Relaxed structures from a DFT study of Al(EtCp)I adsorbed on Al/Ni-terminated NiAl(110)

They can include metastable forms and reference structures, such as a clean host or a free molecule. Learned potentials proposed many of the starting structures, and made any amorphous part.

A slab (Al33C7H9INi32), relaxed in rev-vdW-DF2 with the first 32 atoms held:
82
Lattice="9.9787 0 0 -3.3262 9.408 0 0 0 25" pbc="T T F"
Ni 0 0 6
Al 2.495 0 6
Ni 4.989 0 6
Al 7.484 0 6
Al -0.832 2.352 6
Ni 1.663 2.352 6
Al 4.158 2.352 6
Ni 6.652 2.352 6
Ni -1.663 4.704 6
Al 0.832 4.704 6
Ni 3.326 4.704 6
Al 5.821 4.704 6
Al -2.495 7.056 6
Ni 0 7.056 6
Al 2.495 7.056 6
Ni 4.989 7.056 6
Al 0.832 1.176 8.037
Ni 3.326 1.176 8.037
Al 5.821 1.176 8.037
Ni 8.316 1.176 8.037
Ni 0 3.528 8.037
Al 2.495 3.528 8.037
Ni 4.989 3.528 8.037
Al 7.484 3.528 8.037
Al -0.832 5.88 8.037
Ni 1.663 5.88 8.037
Al 4.158 5.88 8.037
Ni 6.653 5.88 8.037
Ni -1.663 8.232 8.037
Al 0.832 8.232 8.037
Ni 3.326 8.232 8.037
Al 5.821 8.232 8.037
Ni 6.655 2.347 10.037
Ni -1.658 4.703 10.036
Ni 3.315 4.723 10.03
Al 5.831 4.697 10.047
Al 2.492 7.059 10.039
Ni 4.969 7.062 10.033
Al 2.479 0.011 10.06
Ni 4.983 0.004 10.062
Ni 1.665 2.356 10.062
Al 4.154 2.353 10.068
Al 9.137 2.359 10.06
Al 0.83 4.714 10.063
Ni -0.004 7.06 10.063
Al 7.481 7.059 10.068
Al 4.149 9.406 10.065
Ni 6.648 9.403 10.063
Ni 3.325 1.209 12.023
Ni 8.294 1.17 11.991
Ni 5.012 3.52 11.982
Ni -0.001 3.55 11.99
Ni 6.668 5.862 11.983
Ni -1.694 8.22 12.021
Al 0.75 1.233 12.118
Al 2.499 3.569 12.131
Al 4.229 5.829 12.086
Ni 1.686 5.922 12.053
Al 0.816 8.244 12.052
Ni 3.293 8.2 12.055
Al 5.783 8.214 12.144
Al 5.834 1.182 12.16
Al 7.492 3.523 12.184
Al -0.831 5.864 12.158
Al 2.555 7.013 13.997
I 2.336 0.106 14.324
H 3.1 3.665 15.107
H 1.357 3.937 15.238
H 4.782 5.776 15.55
C 2.322 4.135 15.736
C 3.827 6.269 15.723
C 2.561 5.612 15.798
H 4.391 8.441 15.794
C 3.624 7.673 15.859
H 0.497 6.463 16.01
C 1.571 6.629 15.957
C 2.227 7.899 16.003
H 1.739 8.867 16.091
H 2.142 2.405 17.045
C 2.333 3.485 17.127
H 3.304 3.627 17.622
H 1.558 3.922 17.772

A slab (Al33C7H9INi32), relaxed in rev-vdW-DF2 with the first 32 atoms held:
82
Lattice="9.9787 0 0 -3.3262 9.408 0 0 0 25" pbc="T T F"
Ni 0 0 6
Al 2.495 0 6
Ni 4.989 0 6
Al 7.484 0 6
Al -0.832 2.352 6
Ni 1.663 2.352 6
Al 4.158 2.352 6
Ni 6.652 2.352 6
Ni -1.663 4.704 6
Al 0.832 4.704 6
Ni 3.326 4.704 6
Al 5.821 4.704 6
Al -2.495 7.056 6
Ni 0 7.056 6
Al 2.495 7.056 6
Ni 4.989 7.056 6
Al 0.832 1.176 8.037
Ni 3.326 1.176 8.037
Al 5.821 1.176 8.037
Ni 8.316 1.176 8.037
Ni 0 3.528 8.037
Al 2.495 3.528 8.037
Ni 4.989 3.528 8.037
Al 7.484 3.528 8.037
Al -0.832 5.88 8.037
Ni 1.663 5.88 8.037
Al 4.158 5.88 8.037
Ni 6.653 5.88 8.037
Ni -1.663 8.232 8.037
Al 0.832 8.232 8.037
Ni 3.326 8.232 8.037
Al 5.821 8.232 8.037
Al 2.494 0 10.046
Al 7.483 0.001 10.038
Ni 9.964 0.011 10.037
Ni 1.651 2.349 10.033
Ni 0.011 7.06 10.036
Ni 1.675 9.397 10.04
Al -0.828 2.35 10.059
Ni 6.65 2.35 10.065
Al 4.146 2.36 10.069
Al 0.831 4.705 10.058
Ni 3.335 4.706 10.062
Al 5.82 4.705 10.057
Ni 8.304 4.706 10.061
Al -2.484 7.049 10.07
Al 2.489 7.061 10.063
Ni 4.99 7.058 10.064
Ni 8.292 1.135 12.042
Ni 3.281 1.156 11.985
Ni 0.009 3.53 11.992
Ni 4.966 3.548 12.02
Ni 1.649 5.877 11.994
Ni 6.674 5.861 12.021
Ni -1.619 8.252 11.985
Ni 3.352 8.284 12.043
Al 5.739 1.204 12.086
Al 7.546 3.474 12.106
Al 4.089 5.94 12.111
Al 5.901 8.206 12.083
Al 0.819 1.174 12.164
Al 2.466 3.519 12.155
Al -0.806 5.891 12.158
Al 0.843 8.233 12.18
Al 7.508 0.022 13.987
I 5.798 4.714 14.326
H 0.66 0.737 15.041
H -0.387 3.044 14.984
H 3.115 7.404 15.787
H 5.798 7.721 15.778
C 5.062 8.522 15.833
C 6.379 0.237 15.886
H 5.314 0.457 15.866
C 8.685 0.513 15.884
C 0.079 1.122 15.904
C 7.435 1.201 15.9
H 7.304 2.28 15.891
C 0.091 2.648 15.895
H 1.122 3.028 15.91
C 3.645 8.351 15.854
H 0.609 0.744 16.796
H -0.436 3.059 16.77

A slab (Al33C7H9INi32), relaxed in rev-vdW-DF2 with the first 32 atoms held:
82
Lattice="9.9787 0 0 -3.3262 9.408 0 0 0 25" pbc="T T F"
Ni 0 0 6
Al 2.495 0 6
Ni 4.989 0 6
Al 7.484 0 6
Al -0.832 2.352 6
Ni 1.663 2.352 6
Al 4.158 2.352 6
Ni 6.652 2.352 6
Ni -1.663 4.704 6
Al 0.832 4.704 6
Ni 3.326 4.704 6
Al 5.821 4.704 6
Al -2.495 7.056 6
Ni 0 7.056 6
Al 2.495 7.056 6
Ni 4.989 7.056 6
Al 0.832 1.176 8.037
Ni 3.326 1.176 8.037
Al 5.821 1.176 8.037
Ni 8.316 1.176 8.037
Ni 0 3.528 8.037
Al 2.495 3.528 8.037
Ni 4.989 3.528 8.037
Al 7.484 3.528 8.037
Al -0.832 5.88 8.037
Ni 1.663 5.88 8.037
Al 4.158 5.88 8.037
Ni 6.653 5.88 8.037
Ni -1.663 8.232 8.037
Al 0.832 8.232 8.037
Ni 3.326 8.232 8.037
Al 5.821 8.232 8.037
Al 2.496 -0.001 10.046
Al 7.485 0 10.038
Ni 9.966 0.01 10.037
Ni 1.653 2.349 10.033
Ni 0.013 7.059 10.036
Ni 1.676 9.396 10.04
Al -0.827 2.348 10.059
Ni 6.651 2.348 10.066
Al 4.147 2.359 10.069
Al 0.832 4.704 10.058
Ni 3.337 4.704 10.062
Al 5.821 4.703 10.057
Ni 8.306 4.704 10.061
Al -2.482 7.048 10.069
Al 2.491 7.06 10.063
Ni 4.992 7.057 10.064
Ni 8.295 1.133 12.042
Ni 3.284 1.155 11.986
Ni 0.011 3.529 11.992
Ni 4.968 3.545 12.02
Ni 1.651 5.876 11.994
Ni 6.676 5.859 12.021
Ni -1.616 8.251 11.985
Ni 3.354 8.282 12.043
Al 5.742 1.201 12.088
Al 7.548 3.471 12.106
Al 4.091 5.938 12.11
Al 5.904 8.203 12.081
Al 0.821 1.172 12.163
Al 2.468 3.518 12.155
Al -0.804 5.889 12.158
Al 0.846 8.232 12.181
Al 7.518 0.013 13.988
I 5.804 4.705 14.326
H 0.676 0.742 15.032
H -0.385 3.043 14.99
H 3.164 7.367 15.779
H 5.843 7.713 15.754
C 5.099 8.505 15.822
C 6.405 0.198 15.897
H 5.337 0.407 15.886
C 8.707 0.499 15.882
C 0.096 1.118 15.898
C 7.451 1.174 15.911
H 7.308 2.252 15.913
C 0.099 2.644 15.896
H 1.13 3.028 15.909
C 3.684 8.319 15.851
H 0.633 0.741 16.787
H -0.425 3.049 16.776

A slab (Al33C7H9INi32), relaxed in rev-vdW-DF2 with the first 32 atoms held:
82
Lattice="9.9787 0 0 -3.3262 9.408 0 0 0 25" pbc="T T F"
Ni 0 0 6
Al 2.495 0 6
Ni 4.989 0 6
Al 7.484 0 6
Al -0.832 2.352 6
Ni 1.663 2.352 6
Al 4.158 2.352 6
Ni 6.652 2.352 6
Ni -1.663 4.704 6
Al 0.832 4.704 6
Ni 3.326 4.704 6
Al 5.821 4.704 6
Al -2.495 7.056 6
Ni 0 7.056 6
Al 2.495 7.056 6
Ni 4.989 7.056 6
Al 0.832 1.176 8.037
Ni 3.326 1.176 8.037
Al 5.821 1.176 8.037
Ni 8.316 1.176 8.037
Ni 0 3.528 8.037
Al 2.495 3.528 8.037
Ni 4.989 3.528 8.037
Al 7.484 3.528 8.037
Al -0.832 5.88 8.037
Ni 1.663 5.88 8.037
Al 4.158 5.88 8.037
Ni 6.653 5.88 8.037
Ni -1.663 8.232 8.037
Al 0.832 8.232 8.037
Ni 3.326 8.232 8.037
Al 5.821 8.232 8.037
Al 2.495 0 10.046
Al 7.484 0.002 10.038
Ni 9.965 0.012 10.037
Ni 1.651 2.349 10.033
Ni 0.011 7.061 10.036
Ni 1.675 9.397 10.041
Al -0.829 2.35 10.059
Ni 6.649 2.349 10.064
Al 4.146 2.36 10.07
Al 0.83 4.705 10.058
Ni 3.335 4.706 10.063
Al 5.819 4.705 10.057
Ni 8.304 4.706 10.06
Al -2.484 7.049 10.069
Al 2.489 7.061 10.062
Ni 4.99 7.058 10.064
Ni 8.291 1.136 12.043
Ni 3.281 1.157 11.986
Ni 0.008 3.531 11.992
Ni 4.966 3.547 12.02
Ni 1.648 5.877 11.993
Ni 6.675 5.86 12.021
Ni -1.619 8.253 11.985
Ni 3.352 8.284 12.041
Al 5.74 1.204 12.089
Al 7.544 3.474 12.103
Al 4.088 5.941 12.111
Al 5.902 8.207 12.08
Al 0.818 1.175 12.167
Al 2.465 3.519 12.155
Al -0.806 5.891 12.158
Al 0.843 8.233 12.18
Al 7.512 0.014 13.987
I 5.775 4.736 14.326
H -0.616 3.172 14.985
H 0.606 0.959 15.053
H 3.305 7.288 15.767
H 5.951 7.831 15.752
C 3.753 8.275 15.845
C 5.15 8.566 15.821
C 6.38 0.105 15.894
H 5.3 0.234 15.879
C 8.654 0.576 15.887
C 7.35 1.156 15.914
C -0.007 1.295 15.912
H 7.128 2.22 15.92
C -0.117 2.817 15.901
H 0.882 3.277 15.924
H 0.547 0.963 16.808
H -0.682 3.187 16.77

A slab (Al33C7H9INi32), relaxed in rev-vdW-DF2 with the first 32 atoms held:
82
Lattice="9.9787 0 0 -3.3262 9.408 0 0 0 25" pbc="T T F"
Ni 0 0 6
Al 2.495 0 6
Ni 4.989 0 6
Al 7.484 0 6
Al -0.832 2.352 6
Ni 1.663 2.352 6
Al 4.158 2.352 6
Ni 6.652 2.352 6
Ni -1.663 4.704 6
Al 0.832 4.704 6
Ni 3.326 4.704 6
Al 5.821 4.704 6
Al -2.495 7.056 6
Ni 0 7.056 6
Al 2.495 7.056 6
Ni 4.989 7.056 6
Al 0.832 1.176 8.037
Ni 3.326 1.176 8.037
Al 5.821 1.176 8.037
Ni 8.316 1.176 8.037
Ni 0 3.528 8.037
Al 2.495 3.528 8.037
Ni 4.989 3.528 8.037
Al 7.484 3.528 8.037
Al -0.832 5.88 8.037
Ni 1.663 5.88 8.037
Al 4.158 5.88 8.037
Ni 6.653 5.88 8.037
Ni -1.663 8.232 8.037
Al 0.832 8.232 8.037
Ni 3.326 8.232 8.037
Al 5.821 8.232 8.037
Ni -1.652 4.709 10.036
Ni 0.013 7.045 10.041
Al -2.495 7.056 10.046
Al 2.495 7.058 10.038
Ni 4.976 7.069 10.037
Ni 6.64 9.405 10.033
Al 2.482 0.008 10.07
Ni 1.671 2.353 10.063
Al 4.156 2.353 10.057
Ni 6.641 2.354 10.06
Al 9.145 2.353 10.057
Al 0.826 4.709 10.062
Ni 3.326 4.706 10.064
Al 5.832 4.697 10.069
Ni 1.659 9.405 10.064
Al 4.16 9.405 10.06
Ni 3.303 1.195 12.02
Ni 8.322 1.18 11.992
Ni -0.015 3.525 11.993
Ni 5.012 3.508 12.021
Ni 1.688 5.931 12.039
Ni 6.696 5.902 11.985
Ni -1.709 8.212 11.986
Ni 3.3 8.19 12.045
Al 5.88 1.121 12.102
Al 2.425 3.588 12.111
Al 4.239 5.854 12.079
Al 0.75 8.26 12.09
Al 0.801 1.167 12.155
Al 7.509 3.54 12.158
Al -0.82 5.881 12.18
Al 5.807 8.231 12.168
Al 2.521 7.06 13.987
I 4.105 2.39 14.326
H 7.554 0.877 14.987
H 5.55 8.133 15.059
H 4.365 5.541 15.738
H 1.749 4.868 15.753
C 2.148 5.876 15.837
C 3.529 6.235 15.812
C 8.066 0.547 15.905
H 9.042 1.051 15.931
C 1.389 7.078 15.896
H 0.304 7.154 15.883
C 3.637 7.659 15.888
C 2.307 8.175 15.921
C 4.92 8.44 15.918
H 2.033 9.227 15.936
H 7.481 0.89 16.772
H 5.486 8.134 16.815

A slab (Al33C7H9INi32), relaxed in rev-vdW-DF2 with the first 32 atoms held:
82
Lattice="9.9787 0 0 -3.3262 9.408 0 0 0 25" pbc="T T F"
Ni 0 0 6
Al 2.495 0 6
Ni 4.989 0 6
Al 7.484 0 6
Al -0.832 2.352 6
Ni 1.663 2.352 6
Al 4.158 2.352 6
Ni 6.652 2.352 6
Ni -1.663 4.704 6
Al 0.832 4.704 6
Ni 3.326 4.704 6
Al 5.821 4.704 6
Al -2.495 7.056 6
Ni 0 7.056 6
Al 2.495 7.056 6
Ni 4.989 7.056 6
Al 0.832 1.176 8.037
Ni 3.326 1.176 8.037
Al 5.821 1.176 8.037
Ni 8.316 1.176 8.037
Ni 0 3.528 8.037
Al 2.495 3.528 8.037
Ni 4.989 3.528 8.037
Al 7.484 3.528 8.037
Al -0.832 5.88 8.037
Ni 1.663 5.88 8.037
Al 4.158 5.88 8.037
Ni 6.653 5.88 8.037
Ni -1.663 8.232 8.037
Al 0.832 8.232 8.037
Ni 3.326 8.232 8.037
Al 5.821 8.232 8.037
Al 2.491 0.007 10.039
Ni 4.991 0.009 10.035
Al 7.479 0.003 10.034
Ni 9.963 0.013 10.046
Ni 1.651 2.354 10.036
Al 4.14 2.364 10.049
Ni -1.659 4.693 10.023
Ni 3.311 4.713 10.019
Al 5.817 4.707 10.04
Ni 0.005 7.065 10.03
Ni 6.655 2.34 10.052
Al 9.144 2.352 10.077
Al 0.826 4.708 10.065
Al -2.488 7.049 10.06
Al 2.489 7.066 10.079
Ni 4.979 7.07 10.081
Ni 8.281 1.118 12.037
Ni 3.29 1.181 11.97
Ni -0.005 3.54 12
Ni 4.971 3.559 11.955
Ni 6.631 5.839 11.971
Ni 1.647 5.884 11.995
Ni -1.623 8.259 11.96
Ni 3.34 8.318 12.025
Al 5.748 1.225 12.136
Al -0.84 5.887 12.144
Al 5.897 8.2 12.127
Al 0.811 1.184 12.176
Al 2.484 3.538 12.165
Al 7.481 3.507 12.151
Al 4.116 5.888 12.155
Al 0.842 8.239 12.172
Al 7.586 0.113 14.075
H -0.412 3.326 14.583
H 6.217 3.893 14.915
I 5.529 7.261 15.037
H 4.644 1.746 15.144
H -1.82 5.334 15.1
C 6.546 2.907 15.242
C 5.711 1.779 15.361
C 7.866 2.553 15.612
C -0.892 3.417 15.586
C 6.489 0.681 15.82
H -0.217 5.468 15.846
C -1.156 4.896 15.863
C 7.855 1.179 15.971
H 2.778 9.16 16.241
H -0.15 3.019 16.299
H 8.662 0.658 16.484
H -1.636 5.044 16.842
